NiCuPTe2 (Cmc21)

This crystal was derived from PtCuPS2 (Cmc21; itself a constructed crystal) by replacing S by Te, then replacing Pt by Ni.

How was it computed?
r2SCAN: meta-GGA DFT (VASP), gave the structure
PBEsol: plane-wave DFT (VASP), relaxed for itself
MACE-MPA-0: machine-learned potential, relaxed for itself

Computing times, on virtual CPUs of a shared Intel Xeon server
Method | k-points | One run
r2SCAN (VASP) | 7×5×7 | not given
PBEsol (VASP) | 7×5×7 | not given
mBEEF (VASP) | 7×5×7 | not given
MACE-MPA-0 | n/a | under 1 s on 1 CPU
PBEsol+DMFT (w2dynamics) | 10×6×10 | 7.6 min on 16 CPUs
One run is the wall time to compute the 10-atom cell from scratch, at fixed geometry with those k-points, plus any analysis of its bands, orbitals and charges, which differs between methods. DMFT's k-points and times are for primitive cells, which can have fewer atoms, and one run covers its bands and all the iterations of its loop.

A machine-learned potential finds that this structure, once disturbed, distorts and gains at least 11 meV per atom. The properties listed below are for a state with no moment on Ni. The formation energy's elemental references include orthorhombic P. The density of states is a broadened average over interpolated bands, and can be 20% or more from the value at the Fermi level itself.

What does the calculation predict?
Method | Formation energy (eV/atom) | Volume per atom (Å³) | Density of states at E_F (states/eV per atom)
r2SCAN | −0.075 | 20.14 | 0.44
PBEsol | −0.089 | 19.45 | 0.47
MACE-MPA-0 | −0.083 | 20.31 | n/a

It has no band gap in r2SCAN, and the states at the Fermi level are mainly Ni d and Te p. Dynamical mean-field theory (PBEsol+DMFT in w2dynamics; U = 8.5 eV and J = 0.93 eV on Ni d; a static U of 2 eV on P p and 2 eV on Te p) describes the paramagnet at 600 K. Such results depend on U and J, and some true Mott insulators stay metals. The paramagnet is a Fermi liquid. It has a mass enhancement of 1.1 and no large unscreened d moment.

What is known of its stability?
At 0 K, MACE-MPA-0 finds it unstable against strain.

Where are the atoms?
The crystal is orthorhombic (Cmc21). Its primitive cell in extended XYZ format, in Å:
10
Lattice="0 0 -3.7776 -6.139 0 0 0 8.6835 -1.8888" pbc="T T T"
P -5.43 4.165 -1.889
P -2.361 4.519 -3.778
Te -0.792 7.035 -1.889
Te -3.861 1.648 -3.778
Te -0.907 2.199 -1.889
Te -3.976 6.485 -3.778
Cu -3.144 7.93 -1.889
Cu -0.074 0.754 -3.778
Ni -3.189 3.336 -1.889
Ni -0.12 5.347 -3.778